Relaxed structures: P63/mmc NiAs(10-10) on Imm2 Cu2GeTe3(010)

3 cells of NiAs(10-10) on 2 of Cu2GeTe3(010), with [1-21-3] along [001]; the film is strained by −2.0% and −4.6% in the plane and +3.6% along its normal. The learned potential PET-MAD placed the film on the substrate, for up to three pairs of terminations. DFT then relaxed up to 6 Å on each side of the interface, with the rest of the substrate held and the rest of the film rigid, and the same atoms of each slab alone.

The interface (24 As, 8 Cu, 4 Ge, 24 Ni and 12 Te atoms), relaxed in r2SCAN+rVV10:
72
Lattice="0 5.8861 0 -8.5597 0 0 0 0 38.4" pbc="T T F"
Te -6.427 4.366 6.927
Te -2.147 4.366 6.927
Cu -4.285 5.487 7.607
Cu -0.005 5.487 7.607
Te -4.283 1.495 9.227
Te -0.003 1.495 9.227
Ge -6.423 3.132 9.181
Ge -2.143 3.132 9.181
Cu -8.558 0.016 11.306
Cu -4.278 0.016 11.306
Te -6.418 4.535 11.382
Te -2.139 4.535 11.382
Te -8.512 1.619 13.287
Te -4.242 1.574 13.323
Cu -6.362 2.976 13.411
Cu -2.115 2.952 13.394
Ge -8.53 0.234 15.484
Ge -4.176 0.178 15.529
Te -6.389 4.417 15.536
Te -2.037 4.362 15.53
Cu -6.425 2.839 17.505
Te -4.05 1.898 17.574
Te -8.521 1.385 17.84
Cu -1.769 3.195 17.82
As -4.563 0.383 19.821
As -1.403 4.497 19.804
As -6.733 2.967 19.869
Ni -0.401 2.523 20.843
Ni -6.604 0.881 20.924
Ni -3.489 4.542 20.916
Ni -2.242 0.684 20.971
Ni -4.709 2.402 21.034
Ni -7.839 4.63 20.985
As -2.587 2.705 21.907
As -5.651 4.573 21.918
As -0.093 0.595 21.999
As -5.671 1.6 23.007
As -8.488 3.579 22.994
As -2.844 5.534 23.011
Ni -7.807 1.612 24.075
Ni -3.518 1.631 24.062
Ni -6.356 3.58 24.063
Ni -2.062 3.57 24.061
Ni -0.69 5.544 24.098
Ni -4.963 5.555 24.142
As -1.383 1.618 25.197
As -4.236 3.58 25.197
As -7.089 5.542 25.197
As -4.235 0.638 26.17
As -7.089 2.6 26.17
As -1.382 4.562 26.17
Ni -6.374 0.641 27.283
Ni -2.098 0.635 27.281
Ni -4.951 2.597 27.281
Ni -0.667 2.603 27.283
Ni -7.804 4.559 27.281
Ni -3.521 4.565 27.283
As -8.515 0.637 28.35
As -2.809 2.599 28.35
As -5.662 4.561 28.35
As -5.665 1.619 29.428
As -8.518 3.581 29.428
As -2.811 5.543 29.428
Ni -7.808 1.588 30.366
Ni -3.523 1.648 30.362
Ni -6.377 3.61 30.362
Ni -2.101 3.55 30.366
Ni -4.954 5.513 30.366
Ni -0.67 5.572 30.362
As -1.386 1.616 31.498
As -4.239 3.578 31.498
As -7.092 5.54 31.498

The strained slab of P63/mmc NiAs(10-10) alone (24 As and 24 Ni atoms), relaxed in r2SCAN+rVV10:
48
Lattice="0 5.8861 0 -8.5597 0 0 0 0 25.6" pbc="T T F"
As -4.178 0.669 6.964
As -7.031 2.631 6.964
As -1.325 4.593 6.964
Ni -2.044 0.643 8.11
Ni -6.311 0.695 8.111
Ni -4.897 2.605 8.11
Ni -0.605 2.658 8.111
Ni -7.751 4.567 8.11
Ni -3.458 4.62 8.111
As -8.457 0.669 9.055
As -2.751 2.631 9.055
As -5.604 4.593 9.055
As -5.604 1.649 10.142
As -8.457 3.612 10.142
As -2.75 5.574 10.142
Ni -7.742 1.646 11.207
Ni -3.464 1.654 11.205
Ni -6.317 3.616 11.205
Ni -2.036 3.608 11.207
Ni -4.889 5.57 11.207
Ni -0.611 5.578 11.205
As -1.323 1.65 12.312
As -4.176 3.612 12.312
As -7.03 5.574 12.312
As -4.176 0.669 13.286
As -7.029 2.631 13.286
As -1.323 4.593 13.286
Ni -6.314 0.672 14.398
Ni -2.038 0.666 14.396
Ni -4.892 2.628 14.396
Ni -0.608 2.635 14.398
Ni -7.745 4.59 14.396
Ni -3.461 4.597 14.398
As -8.456 0.669 15.465
As -2.75 2.631 15.465
As -5.603 4.593 15.465
As -5.605 1.651 16.544
As -8.458 3.613 16.544
As -2.752 5.575 16.544
Ni -7.748 1.62 17.481
Ni -3.464 1.68 17.477
Ni -6.317 3.642 17.477
Ni -2.042 3.582 17.481
Ni -4.895 5.544 17.481
Ni -0.611 5.604 17.477
As -1.326 1.647 18.613
As -4.179 3.609 18.613
As -7.033 5.571 18.613
